Relaxed structures from a DFT study of these cases:
- RuO4 adsorbed on a full inhibitor layer of benzotriazole (bound by benzotriazole + NH2* → C6H4N3* + NH3; 3.4 per nm²) on amorphous Si3N4 with 4.3 NH2 and 4.3 NH per nm²
- the reaction [C6H3N3]H* + RuO4 → [C6H3N3]ORuO2(OH)* at a full inhibitor layer of benzotriazole (bound by benzotriazole + NH2* → C6H4N3* + NH3; 3.4 per nm²) on amorphous Si3N4 with 4.3 NH2 and 4.3 NH per nm²
- the reaction RuO4 → RuO4* (in which the surface's Si-N bond parts) at a full inhibitor layer of benzotriazole (bound by benzotriazole + NH2* → C6H4N3* + NH3; 3.4 per nm²) on amorphous Si3N4 with 4.3 NH2 and 4.3 NH per nm²
- RuO4 adsorbed on a full inhibitor layer of benzotriazole (bound by benzotriazole + NH2* → C6H4N3* + NH3; 3.4 per nm²), less one molecule per cell, on amorphous Si3N4 with 4.3 NH2 and 4.3 NH per nm²
- the reaction [C6H3N3]H* + RuO4 → [C6H3N3]ORuO2(OH)* at a full inhibitor layer of benzotriazole (bound by benzotriazole + NH2* → C6H4N3* + NH3; 3.4 per nm²), less one molecule per cell, on amorphous Si3N4 with 4.3 NH2 and 4.3 NH per nm²
- the reaction RuO4 → RuO4* (in which the surface's Si-N bond parts) at a full inhibitor layer of benzotriazole (bound by benzotriazole + NH2* → C6H4N3* + NH3; 3.4 per nm²), less one molecule per cell, on amorphous Si3N4 with 4.3 NH2 and 4.3 NH per nm²

They can include metastable forms and reference structures, such as a clean host or a free molecule. Learned potentials proposed many of the starting structures, and made any amorphous part.

A slab (C24H36N54O4RuSi31), relaxed in r2SCAN+rVV10 with the first 39 atoms held:
150
Lattice="10.7284 0 0 0.5929 10.8538 0 0 0 27.5" pbc="T T F"
H 2.188 4.547 6
H 5.754 2.33 6.18
H 10.494 4.261 6.169
H 3.997 7.335 6.398
H 6.981 8.052 6.417
H 3.483 2.948 6.589
H 6.258 10.457 6.727
H 5.228 4.859 6.786
Si 1.007 4.577 6.898
H 1.956 8.568 7.009
H 10.335 1.802 7.178
N 3.734 6.919 7.282
Si 5.192 1.868 7.478
N 3.711 2.662 7.536
N 8.811 6.255 7.483
H 2.967 10.382 7.474
N 5.474 0.144 7.553
H 8.732 0.884 7.605
H 11.187 8.916 7.608
N 0.959 6.191 7.706
Si 7.428 7.49 7.714
N 8.138 0.096 7.828
Si 4.791 5.75 7.882
Si 2.231 7.385 7.867
N 10.335 8.554 8.019
N 1.193 3.546 8.275
Si 10.277 6.88 8.401
N 3.258 10.443 8.433
Si 10.619 2.415 8.501
N 6.178 6.616 8.522
Si 6.697 0.455 8.707
N 6.376 2.136 8.839
Si 2.889 3.427 8.774
Si 9.291 9.658 8.783
Si 8.696 4.95 8.914
N 7.897 8.588 8.904
N 9.094 3.269 8.985
N 3.942 4.813 9.137
N 2.371 7.853 9.543
Si 2.274 0.805 9.614
N 0.553 1.145 9.555
Si 3.474 9.263 9.639
Si 7.486 3.032 9.845
N 9.801 5.958 9.779
N 7.268 4.741 9.883
N 3.079 2.282 10.019
N 4.974 8.647 10.026
Si 6.628 8.929 10.026
Si 6.415 6.197 10.213
N 7.111 10.534 10.335
N 9.657 10.538 10.293
Si 3.937 5.087 10.83
N 3.43 10.571 10.805
Si 10.538 0.263 10.885
Si 1.97 7.08 11.106
N 7.009 7.601 11.085
N 5.004 6.293 11.229
N 2.311 5.347 11.276
Si 10.031 5.753 11.44
N 7.744 2.464 11.48
Si 8.445 10.324 11.485
Si 3.662 2.468 11.648
Si 4.705 7.942 11.64
N 0.982 9.683 11.598
N 4.647 3.814 11.687
N 11.11 7.054 11.728
N 10.524 4.123 11.822
N 3.039 8.009 12.139
N 4.754 1.26 12.182
N 10.482 1.368 12.246
Si 9.419 2.781 12.322
Si 1.437 4.258 12.311
N 8.979 8.839 12.28
Si 4.379 10.708 12.253
N 8.676 5.992 12.445
Si 10.652 8.573 12.411
Si 6.462 1.679 12.519
Si 7.964 7.501 12.453
N 2.206 2.733 12.605
H 4.83 4.112 12.649
N 5.274 9.28 12.619
N 7.408 0.333 12.88
Si 2.135 9.362 12.869
Si 1.261 1.4 13.178
H 8.552 5.342 13.217
N 2.337 0.01 13.299
H 5.641 9.218 13.561
H 7.983 10.664 13.75
N 0.844 8.803 13.849
N 9.035 3.262 13.891
N 1.413 5.127 13.916
N 7.277 7.57 14.125
N 6.178 2.383 14.189
H 9.683 3.9 14.344
H 8.562 2.651 14.549
N 5.043 2.993 14.517
N 2.548 5.45 14.519
N 11.019 5.441 14.558
N 6.88 6.459 14.75
H 0.896 8.231 14.676
N 0.733 1.706 14.869
N 7.569 8.617 14.907
N 6.915 1.941 15.214
O 3.304 8.922 15.409
N 10.71 0.781 15.462
O 5.496 10.599 15.47
N 1.071 2.763 15.603
C 0.723 6.018 15.695
C 2.144 6.02 15.673
C 5.026 2.952 15.863
C 6.915 6.801 16.052
C 7.346 8.155 16.148
C 6.214 2.304 16.298
Ru 4.14 10.068 16.333
H 3.126 3.804 16.44
O 2.571 0.52 16.746
C 10.545 1.265 16.705
C 0.489 2.515 16.791
C 4.051 3.369 16.784
C 2.882 6.54 16.751
H 3.965 6.517 16.758
H 9.648 6.573 16.781
C 10.731 6.571 16.768
H 6.344 5.004 17.142
C 6.663 6.036 17.207
C 7.523 8.781 17.394
H 7.823 9.821 17.454
C 6.478 2.098 17.664
C 9.917 0.698 17.826
C 0.744 7.094 17.805
C 2.162 7.064 17.804
O 4.646 9.307 17.753
H 10.037 10.579 17.764
H 7.399 1.631 17.99
C 0.515 3.247 17.99
C 4.316 3.145 18.114
H 1.018 4.205 18.056
C 6.864 6.66 18.415
C 5.518 2.528 18.549
C 7.286 8.012 18.509
H 2.694 7.475 18.653
H 10.96 7.528 18.655
H 3.579 3.433 18.855
C 9.963 1.422 18.994
C 10.608 2.685 19.072
H 6.695 6.104 19.33
H 7.407 8.45 19.493
H 5.673 2.385 19.613
H 9.5 1.023 19.89
H 10.604 3.211 20.02

A slab (C24H36N54O4RuSi31), relaxed in r2SCAN+rVV10 with the first 39 atoms held:
150
Lattice="10.7284 0 0 0.5929 10.8538 0 0 0 27.5" pbc="T T F"
H 2.188 4.547 6
H 5.754 2.33 6.18
H 10.494 4.261 6.169
H 3.997 7.335 6.398
H 6.981 8.052 6.417
H 3.483 2.948 6.589
H 6.258 10.457 6.727
H 5.228 4.859 6.786
Si 1.007 4.577 6.898
H 1.956 8.568 7.009
H 10.335 1.802 7.178
N 3.734 6.919 7.282
Si 5.192 1.868 7.478
N 3.711 2.662 7.536
N 8.811 6.255 7.483
H 2.967 10.382 7.474
N 5.474 0.144 7.553
H 8.732 0.884 7.605
H 11.187 8.916 7.608
N 0.959 6.191 7.706
Si 7.428 7.49 7.714
N 8.138 0.096 7.828
Si 4.791 5.75 7.882
Si 2.231 7.385 7.867
N 10.335 8.554 8.019
N 1.193 3.546 8.275
Si 10.277 6.88 8.401
N 3.258 10.443 8.433
Si 10.619 2.415 8.501
N 6.178 6.616 8.522
Si 6.697 0.455 8.707
N 6.376 2.136 8.839
Si 2.889 3.427 8.774
Si 9.291 9.658 8.783
Si 8.696 4.95 8.914
N 7.897 8.588 8.904
N 9.094 3.269 8.985
N 3.942 4.813 9.137
N 2.371 7.853 9.543
Si 2.275 0.805 9.614
N 0.555 1.148 9.556
Si 3.475 9.262 9.638
Si 7.486 3.031 9.847
N 9.798 5.96 9.783
N 7.269 4.741 9.885
N 3.084 2.278 10.013
N 4.975 8.646 10.024
Si 6.63 8.927 10.026
Si 6.415 6.197 10.214
N 7.107 10.534 10.334
N 9.652 10.551 10.289
Si 3.937 5.086 10.831
N 3.436 10.572 10.805
Si 10.535 0.267 10.881
Si 1.969 7.075 11.104
N 7.01 7.599 11.088
N 5.003 6.294 11.23
N 2.308 5.343 11.268
Si 10.025 5.754 11.446
N 7.745 2.464 11.482
Si 8.442 10.332 11.481
Si 3.667 2.465 11.64
Si 4.704 7.943 11.637
N 0.978 9.676 11.572
N 4.649 3.813 11.681
N 11.111 7.051 11.736
N 10.517 4.121 11.825
N 3.037 8.01 12.134
N 4.755 1.264 12.195
N 10.484 1.362 12.252
Si 9.417 2.776 12.328
Si 1.435 4.251 12.302
N 8.979 8.843 12.267
Si 4.385 10.707 12.259
Si 10.649 8.576 12.402
Si 6.464 1.678 12.526
N 8.678 6.003 12.466
Si 7.96 7.511 12.462
N 2.209 2.728 12.591
H 4.838 4.097 12.648
N 5.276 9.276 12.62
Si 2.129 9.369 12.84
N 7.412 0.334 12.881
Si 1.266 1.398 13.173
H 8.554 5.357 13.242
N 2.335 -0.001 13.287
H 5.597 9.206 13.578
H 7.954 10.639 13.735
N 0.842 8.831 13.838
N 9.037 3.246 13.901
N 1.417 5.129 13.899
N 7.294 7.628 14.143
N 6.207 2.388 14.195
H 9.685 3.889 14.351
N 2.543 5.595 14.418
N 5.175 3.162 14.512
H 8.6 2.609 14.557
N 0.306 5.35 14.599
H 0.88 8.295 14.69
N 7.502 8.751 14.849
N 0.791 1.733 14.871
N 7.043 6.529 14.858
N 6.906 1.899 15.224
O 5.083 10.827 15.371
N 10.67 0.907 15.472
N 1.333 2.694 15.625
C 2.146 6.177 15.57
C 0.738 6.017 15.685
C 5.194 3.196 15.858
C 7.094 6.958 16.132
C 7.388 8.352 16.124
O 2.584 9.938 16.06
C 6.294 2.417 16.303
H 3.455 4.338 16.433
H 3.962 6.929 16.507
C 2.885 6.828 16.572
C 10.651 1.35 16.742
Ru 4.065 10.457 16.675
C 0.774 2.487 16.831
C 4.326 3.806 16.777
C 10.757 6.528 16.786
H 9.684 6.408 16.871
C 6.984 6.247 17.341
C 7.587 9.066 17.319
H 7.794 10.13 17.297
H 6.77 5.187 17.352
O 4.723 9.182 17.57
O 3.244 0.947 17.666
C 6.59 2.281 17.67
C 2.177 7.308 17.651
C 0.768 7.172 17.75
H 9.977 10.803 17.808
C 9.989 0.845 17.874
H 7.457 1.724 18.003
C 0.928 3.185 18.042
C 4.622 3.656 18.11
H 1.548 4.071 18.105
H 2.711 7.811 18.448
C 7.2 6.96 18.496
C 7.501 8.348 18.486
C 5.745 2.914 18.553
H 10.992 7.583 18.617
H 3.974 4.109 18.852
C 10.173 1.527 19.053
C 0.253 2.692 19.132
H 7.142 6.449 19.45
H 7.65 8.852 19.434
H 5.934 2.839 19.617
H 9.687 1.174 19.956
H 0.343 3.195 20.087

A slab (C24H36N54O4RuSi31), relaxed in r2SCAN+rVV10 with the first 39 atoms held:
150
Lattice="10.7284 0 0 0.5929 10.8538 0 0 0 27.5" pbc="T T F"
H 2.188 4.547 6
H 5.754 2.33 6.18
H 10.494 4.261 6.169
H 3.997 7.335 6.398
H 6.981 8.052 6.417
H 3.483 2.948 6.589
H 6.258 10.457 6.727
H 5.228 4.859 6.786
Si 1.007 4.577 6.898
H 1.956 8.568 7.009
H 10.335 1.802 7.178
N 3.734 6.919 7.282
Si 5.192 1.868 7.478
N 3.711 2.662 7.536
N 8.811 6.255 7.483
H 2.967 10.382 7.474
N 5.474 0.144 7.553
H 8.732 0.884 7.605
H 11.187 8.916 7.608
N 0.959 6.191 7.706
Si 7.428 7.49 7.714
N 8.138 0.096 7.828
Si 4.791 5.75 7.882
Si 2.231 7.385 7.867
N 10.335 8.554 8.019
N 1.193 3.546 8.275
Si 10.277 6.88 8.401
N 3.258 10.443 8.433
Si 10.619 2.415 8.501
N 6.178 6.616 8.522
Si 6.697 0.455 8.707
N 6.376 2.136 8.839
Si 2.889 3.427 8.774
Si 9.291 9.658 8.783
Si 8.696 4.95 8.914
N 7.897 8.588 8.904
N 9.094 3.269 8.985
N 3.942 4.813 9.137
N 2.371 7.853 9.543
Si 2.275 0.805 9.614
N 0.555 1.147 9.556
Si 3.474 9.263 9.638
Si 7.487 3.031 9.848
N 9.799 5.958 9.782
N 7.268 4.74 9.884
N 3.081 2.28 10.016
N 4.974 8.647 10.026
Si 6.629 8.927 10.026
Si 6.415 6.196 10.213
N 7.107 10.534 10.334
N 9.652 10.549 10.29
Si 3.938 5.086 10.831
N 3.434 10.571 10.805
Si 10.536 0.267 10.882
Si 1.969 7.076 11.104
N 7.011 7.599 11.084
N 5.003 6.294 11.23
N 2.31 5.344 11.271
Si 10.026 5.752 11.444
N 7.745 2.465 11.484
Si 8.442 10.33 11.482
Si 3.665 2.467 11.644
Si 4.703 7.943 11.638
N 0.978 9.676 11.574
N 4.649 3.813 11.683
N 11.109 7.051 11.729
N 10.519 4.122 11.828
N 3.036 8.009 12.136
N 4.754 1.263 12.192
N 10.488 1.363 12.252
Si 9.421 2.776 12.33
Si 1.436 4.257 12.309
N 8.977 8.842 12.271
Si 4.384 10.706 12.256
Si 10.648 8.574 12.399
Si 6.463 1.679 12.525
N 8.676 5.999 12.458
Si 7.959 7.508 12.458
N 2.209 2.733 12.6
H 4.836 4.102 12.648
N 5.276 9.276 12.621
Si 2.128 9.368 12.844
N 7.412 0.335 12.881
Si 1.269 1.399 13.179
H 8.559 5.36 13.239
N 2.336 -0.001 13.289
H 5.583 9.203 13.584
H 7.956 10.643 13.737
N 0.84 8.821 13.834
N 9.044 3.241 13.905
N 1.411 5.142 13.904
N 7.281 7.605 14.133
N 6.195 2.381 14.196
H 9.683 3.891 14.355
N 5.124 3.1 14.518
N 2.54 5.551 14.464
H 8.589 2.616 14.56
N 11.019 5.401 14.574
H 0.875 8.29 14.688
N 6.993 6.495 14.817
N 0.791 1.719 14.879
N 7.489 8.71 14.864
N 6.906 1.905 15.223
N 10.739 0.83 15.486
O 5.117 10.717 15.495
N 1.208 2.753 15.614
C 2.135 6.127 15.615
C 0.718 6.03 15.684
C 5.128 3.106 15.865
O 2.636 9.627 15.971
C 7.016 6.899 16.101
C 7.331 8.287 16.129
C 6.26 2.369 16.305
H 3.324 4.142 16.445
H 3.953 6.768 16.63
C 10.636 1.308 16.738
C 2.87 6.715 16.659
Ru 3.974 10.353 16.693
C 0.642 2.525 16.813
C 4.218 3.648 16.787
H 9.645 6.48 16.821
C 10.725 6.55 16.773
H 6.629 5.108 17.276
C 6.86 6.165 17.291
C 7.503 8.976 17.343
H 7.728 10.036 17.351
O 2.902 0.893 17.51
C 6.544 2.209 17.673
C 2.151 7.196 17.731
C 0.734 7.13 17.78
O 4.629 9.245 17.79
H 10.064 10.678 17.81
C 9.997 0.769 17.868
H 7.431 1.682 18.002
C 0.718 3.254 18.013
C 4.502 3.473 18.12
H 1.261 4.19 18.07
C 7.049 6.853 18.466
C 7.369 8.236 18.493
C 5.656 2.774 18.558
H 10.951 7.539 18.643
H 2.682 7.647 18.56
H 3.817 3.865 18.863
C 10.097 1.489 19.035
C 10.803 2.72 19.103
H 6.953 6.325 19.408
H 7.492 8.721 19.454
H 5.831 2.676 19.623
H 9.628 1.112 19.936
H 10.838 3.244 20.051

A slab (C24H36N54O4RuSi31), relaxed in r2SCAN+rVV10 with the first 39 atoms held:
150
Lattice="10.7284 0 0 0.5929 10.8538 0 0 0 27.5" pbc="T T F"
H 2.188 4.547 6
H 5.754 2.33 6.18
H 10.494 4.261 6.169
H 3.997 7.335 6.398
H 6.981 8.052 6.417
H 3.483 2.948 6.589
H 6.258 10.457 6.727
H 5.228 4.859 6.786
Si 1.007 4.577 6.898
H 1.956 8.568 7.009
H 10.335 1.802 7.178
N 3.734 6.919 7.282
Si 5.192 1.868 7.478
N 3.711 2.662 7.536
N 8.811 6.255 7.483
H 2.967 10.382 7.474
N 5.474 0.144 7.553
H 8.732 0.884 7.605
H 11.187 8.916 7.608
N 0.959 6.191 7.706
Si 7.428 7.49 7.714
N 8.138 0.096 7.828
Si 4.791 5.75 7.882
Si 2.231 7.385 7.867
N 10.335 8.554 8.019
N 1.193 3.546 8.275
Si 10.277 6.88 8.401
N 3.258 10.443 8.433
Si 10.619 2.415 8.501
N 6.178 6.616 8.522
Si 6.697 0.455 8.707
N 6.376 2.136 8.839
Si 2.889 3.427 8.774
Si 9.291 9.658 8.783
Si 8.696 4.95 8.914
N 7.897 8.588 8.904
N 9.094 3.269 8.985
N 3.942 4.813 9.137
N 2.371 7.853 9.543
Si 2.277 0.802 9.613
N 0.557 1.156 9.561
Si 3.479 9.262 9.639
Si 7.49 3.032 9.841
N 9.8 5.959 9.791
N 7.27 4.741 9.887
N 3.094 2.27 10.001
N 4.976 8.638 10.026
Si 6.631 8.922 10.032
Si 6.409 6.194 10.216
N 7.099 10.534 10.331
N 9.644 10.571 10.287
Si 3.932 5.079 10.83
N 3.445 10.573 10.803
Si 10.532 0.276 10.878
Si 1.966 7.067 11.103
N 7.011 7.59 11.097
N 4.997 6.288 11.236
N 2.295 5.326 11.258
N 7.756 2.466 11.471
Si 10.027 5.751 11.458
N 0.984 9.673 11.531
Si 8.433 10.353 11.478
Si 3.677 2.452 11.623
Si 4.698 7.94 11.639
N 4.653 3.798 11.652
N 0.385 7.049 11.755
N 10.513 4.116 11.853
N 3.028 8.011 12.129
N 4.755 1.261 12.215
N 8.97 8.855 12.243
N 10.485 1.352 12.27
Si 9.413 2.764 12.342
Si 1.444 4.215 12.293
Si 4.385 10.699 12.263
Si 10.639 8.596 12.369
Si 6.468 1.698 12.506
N 8.691 6.01 12.494
Si 7.963 7.516 12.474
N 2.214 2.693 12.562
H 4.945 4.093 12.599
N 5.275 9.268 12.623
Si 2.122 9.376 12.818
N 7.41 0.357 12.885
Si 1.277 1.376 13.18
H 8.556 5.371 13.275
N 2.933 10.833 13.292
H 5.613 9.21 13.579
H 7.872 10.628 13.71
N 0.799 8.902 13.812
N 9.009 3.221 13.922
N 1.523 5.042 13.919
N 6.251 2.548 14.101
N 2.596 5.784 14.171
N 7.375 7.677 14.194
N 5.679 3.73 14.284
H 9.7 3.803 14.391
H 8.657 2.518 14.558
H 0.787 8.387 14.674
N 0.506 5.168 14.771
N 7.399 8.89 14.772
N 0.885 1.713 14.895
N 7.445 6.641 15.037
N 6.526 1.85 15.203
C 2.245 6.491 15.258
H 3.816 7.982 15.443
N 10.573 1.153 15.515
C 5.56 3.832 15.623
N 1.819 2.271 15.673
C 0.944 6.087 15.653
C 2.88 7.598 15.835
O 4.868 10.361 15.874
H 4.647 5.759 15.976
C 7.497 8.626 16.081
C 6.095 2.65 16.199
C 7.515 7.215 16.251
C 5.024 4.852 16.42
C 11.018 6.725 16.724
C 0.103 1.378 16.814
C 2.176 8.274 16.821
C 1.338 2.079 16.914
H 7.655 10.573 17.001
H 10.041 6.407 17.056
C 7.644 9.504 17.17
C 0.912 7.805 17.295
O 2.563 9.487 17.282
Ru 4.385 10.018 17.447
C 7.663 6.645 17.53
C 6.104 2.465 17.593
H 7.673 5.571 17.667
C 5.025 4.646 17.778
H 9.169 0.479 17.883
H 4.044 7.722 17.937
O 4.851 8.263 17.907
C 10.102 1.023 17.963
H 6.511 1.571 18.048
H 11.159 8.375 18.081
C 1.872 2.44 18.164
H 2.818 2.961 18.236
C 5.559 3.468 18.359
H 4.628 5.411 18.436
C 7.811 8.926 18.405
C 7.815 7.516 18.581
O 4.004 0.1 18.826
C 10.643 1.377 19.174
C 1.149 2.075 19.273
H 7.936 9.556 19.278
H 5.533 3.358 19.437
H 7.942 7.122 19.583
H 10.122 1.117 20.089
H 1.529 2.315 20.259

A slab (C24H36N54O4RuSi31), relaxed in r2SCAN+rVV10 with the first 39 atoms held:
150
Lattice="10.7284 0 0 0.5929 10.8538 0 0 0 27.5" pbc="T T F"
H 2.188 4.547 6
H 5.754 2.33 6.18
H 10.494 4.261 6.169
H 3.997 7.335 6.398
H 6.981 8.052 6.417
H 3.483 2.948 6.589
H 6.258 10.457 6.727
H 5.228 4.859 6.786
Si 1.007 4.577 6.898
H 1.956 8.568 7.009
H 10.335 1.802 7.178
N 3.734 6.919 7.282
Si 5.192 1.868 7.478
N 3.711 2.662 7.536
N 8.811 6.255 7.483
H 2.967 10.382 7.474
N 5.474 0.144 7.553
H 8.732 0.884 7.605
H 11.187 8.916 7.608
N 0.959 6.191 7.706
Si 7.428 7.49 7.714
N 8.138 0.096 7.828
Si 4.791 5.75 7.882
Si 2.231 7.385 7.867
N 10.335 8.554 8.019
N 1.193 3.546 8.275
Si 10.277 6.88 8.401
N 3.258 10.443 8.433
Si 10.619 2.415 8.501
N 6.178 6.616 8.522
Si 6.697 0.455 8.707
N 6.376 2.136 8.839
Si 2.889 3.427 8.774
Si 9.291 9.658 8.783
Si 8.696 4.95 8.914
N 7.897 8.588 8.904
N 9.094 3.269 8.985
N 3.942 4.813 9.137
N 2.371 7.853 9.543
Si 2.277 0.802 9.613
N 0.557 1.154 9.56
Si 3.479 9.262 9.639
Si 7.49 3.032 9.84
N 9.8 5.958 9.791
N 7.27 4.742 9.886
N 3.092 2.271 10.001
N 4.976 8.637 10.024
Si 6.63 8.923 10.032
Si 6.41 6.194 10.216
N 7.1 10.534 10.332
N 9.645 10.568 10.288
Si 3.933 5.08 10.83
N 3.444 10.573 10.803
Si 10.532 0.275 10.878
Si 1.967 7.069 11.103
N 7.01 7.592 11.099
N 4.997 6.289 11.236
N 2.296 5.329 11.26
N 7.755 2.466 11.471
Si 10.027 5.751 11.458
N 0.983 9.673 11.535
Si 8.434 10.351 11.48
Si 3.675 2.453 11.624
Si 4.7 7.941 11.639
N 4.653 3.799 11.652
N 0.384 7.05 11.755
N 10.513 4.117 11.854
N 3.03 8.014 12.127
N 4.754 1.261 12.214
N 8.969 8.855 12.25
N 10.485 1.353 12.267
Si 9.413 2.764 12.342
Si 1.444 4.218 12.295
Si 4.383 10.7 12.263
Si 10.639 8.595 12.373
Si 6.467 1.7 12.504
N 8.691 6.01 12.495
Si 7.962 7.515 12.476
N 2.214 2.696 12.565
H 4.945 4.094 12.598
N 5.273 9.271 12.622
Si 2.123 9.376 12.82
N 7.409 0.358 12.885
Si 1.277 1.377 13.18
H 8.555 5.371 13.275
N 2.932 10.835 13.292
H 5.654 9.221 13.561
H 7.876 10.635 13.715
N 0.803 8.896 13.815
N 9.007 3.214 13.923
N 1.516 5.049 13.92
N 6.245 2.547 14.101
N 2.577 5.803 14.185
N 7.361 7.669 14.193
N 5.673 3.729 14.286
H 9.698 3.794 14.395
H 8.65 2.509 14.556
H 0.797 8.38 14.676
N 0.497 5.145 14.772
N 7.367 8.88 14.774
N 0.876 1.713 14.892
N 7.435 6.632 15.032
N 6.504 1.839 15.2
C 2.215 6.485 15.285
N 10.581 1.117 15.507
H 3.761 8 15.509
C 5.539 3.82 15.624
N 1.783 2.306 15.673
C 0.918 6.054 15.67
C 2.831 7.59 15.889
H 4.63 5.749 15.981
C 7.457 8.613 16.084
O 4.795 10.458 16.072
C 6.063 2.632 16.197
C 7.488 7.202 16.249
C 4.999 4.837 16.423
C 0.093 1.355 16.807
C 10.981 6.657 16.753
C 1.302 2.101 16.912
C 2.115 8.23 16.891
H 7.601 10.557 17.013
H 10.008 6.315 17.075
C 7.598 9.487 17.177
C 0.857 7.733 17.351
O 2.481 9.438 17.384
C 7.632 6.627 17.527
C 6.054 2.435 17.59
Ru 4.285 10.004 17.607
H 7.646 5.553 17.658
C 4.983 4.62 17.78
H 9.19 0.393 17.867
H 4.008 7.669 17.942
C 10.098 0.976 17.951
H 6.454 1.537 18.042
O 4.796 8.238 17.968
C 1.809 2.492 18.164
H 2.732 3.052 18.24
H 11.095 8.275 18.15
C 5.503 3.434 18.357
H 4.583 5.382 18.44
C 7.765 8.905 18.409
C 7.775 7.494 18.581
O 3.867 0.008 19.041
C 10.615 1.359 19.165
C 1.09 2.107 19.27
H 7.888 9.533 19.285
H 5.464 3.316 19.434
H 7.899 7.097 19.582
H 10.099 1.082 20.077
H 1.45 2.371 20.257

A slab (C18H34N52O4RuSi31), relaxed in r2SCAN+rVV10 with the first 39 atoms held:
140
Lattice="10.7284 0 0 0.5929 10.8538 0 0 0 27.5" pbc="T T F"
H 2.188 4.547 6
H 5.754 2.33 6.18
H 10.494 4.261 6.169
H 3.997 7.335 6.398
H 6.981 8.052 6.417
H 3.483 2.948 6.589
H 6.258 10.457 6.727
H 5.228 4.859 6.786
Si 1.007 4.577 6.898
H 1.956 8.568 7.009
H 10.335 1.802 7.178
N 3.734 6.919 7.282
Si 5.192 1.868 7.478
N 3.711 2.662 7.536
N 8.811 6.255 7.483
H 2.967 10.382 7.474
N 5.474 0.144 7.553
H 8.732 0.884 7.605
H 11.187 8.916 7.608
N 0.959 6.191 7.706
Si 7.428 7.49 7.714
N 8.138 0.096 7.828
Si 4.791 5.75 7.882
Si 2.231 7.385 7.867
N 10.335 8.554 8.019
N 1.193 3.546 8.275
Si 10.277 6.88 8.401
N 3.258 10.443 8.433
Si 10.619 2.415 8.501
N 6.178 6.616 8.522
Si 6.697 0.455 8.707
N 6.376 2.136 8.839
Si 2.889 3.427 8.774
Si 9.291 9.658 8.783
Si 8.696 4.95 8.914
N 7.897 8.588 8.904
N 9.094 3.269 8.985
N 3.942 4.813 9.137
N 2.371 7.853 9.543
Si 2.263 0.796 9.616
N 0.54 1.139 9.568
Si 3.483 9.263 9.637
Si 7.5 3.024 9.843
N 9.807 5.954 9.782
N 7.271 4.737 9.886
N 3.082 2.265 9.997
N 4.979 8.635 10.024
Si 6.637 8.924 10.037
Si 6.421 6.194 10.214
N 7.1 10.534 10.344
N 9.642 10.519 10.321
Si 3.923 5.105 10.818
N 3.43 10.566 10.809
Si 10.526 0.256 10.902
Si 1.953 7.083 11.107
N 7.044 7.588 11.081
N 5.011 6.291 11.244
N 2.294 5.346 11.264
Si 10.032 5.747 11.444
N 7.793 2.442 11.454
Si 8.416 10.358 11.522
Si 3.674 2.447 11.614
N 4.642 3.802 11.599
Si 4.691 7.945 11.639
N 0.961 9.673 11.62
N 11.095 7.06 11.749
N 10.516 4.112 11.835
N 3.029 7.999 12.142
N 4.744 1.268 12.232
N 10.494 1.349 12.28
Si 9.418 2.756 12.316
Si 1.441 4.224 12.289
Si 4.385 10.702 12.266
Si 10.631 8.575 12.45
N 8.944 8.868 12.379
H 5.057 4.1 12.471
N 8.694 5.995 12.466
Si 7.952 7.494 12.483
Si 6.453 1.778 12.571
N 2.218 2.701 12.555
N 5.28 9.271 12.61
N 7.387 0.397 12.918
Si 2.131 9.353 12.864
Si 1.29 1.379 13.184
H 8.61 5.396 13.281
N 2.938 10.828 13.31
H 5.625 9.189 13.567
H 7.847 10.677 13.743
N 6.192 2.824 13.912
N 9.007 3.175 13.917
N 1.478 5.015 13.92
N 0.857 8.795 13.883
H 5.251 3.124 14.127
H 6.893 3.528 14.123
N 7.182 7.391 14.141
H 9.67 3.808 14.364
N 2.634 5.425 14.423
H 8.791 2.414 14.551
N 0.401 5.192 14.686
H 0.933 8.159 14.663
N 7.213 6.218 14.779
N 0.923 1.776 14.895
N 6.824 8.44 14.886
O 5.25 0.483 15.393
N 10.633 1.259 15.582
N 1.828 2.465 15.595
C 2.297 5.923 15.63
C 0.892 5.775 15.797
C 6.852 6.518 16.036
C 6.589 7.915 16.104
O 7.407 1.957 16.444
O 4.842 3.075 16.437
Ru 5.747 1.65 16.509
H 4.153 6.64 16.501
C 3.084 6.527 16.624
C 0.145 1.662 16.843
C 1.349 2.423 16.85
C 10.969 6.224 16.957
H 6.974 4.635 17.11
H 9.898 6.106 17.082
C 6.747 5.693 17.169
C 6.168 8.512 17.305
H 5.928 9.566 17.364
C 2.43 6.966 17.75
C 1.028 6.816 17.916
H 9.236 0.861 18.025
O 5.454 0.987 18.036
C 10.145 1.449 18.027
C 1.84 3.007 18.031
H 2.743 3.605 18.024
C 6.358 6.3 18.337
C 6.067 7.689 18.4
H 2.998 7.448 18.537
H 0.572 7.184 18.826
C 10.643 2.022 19.172
C 1.107 2.794 19.173
H 6.263 5.709 19.24
H 5.754 8.109 19.349
H 10.114 1.887 20.108
H 1.441 3.228 20.108
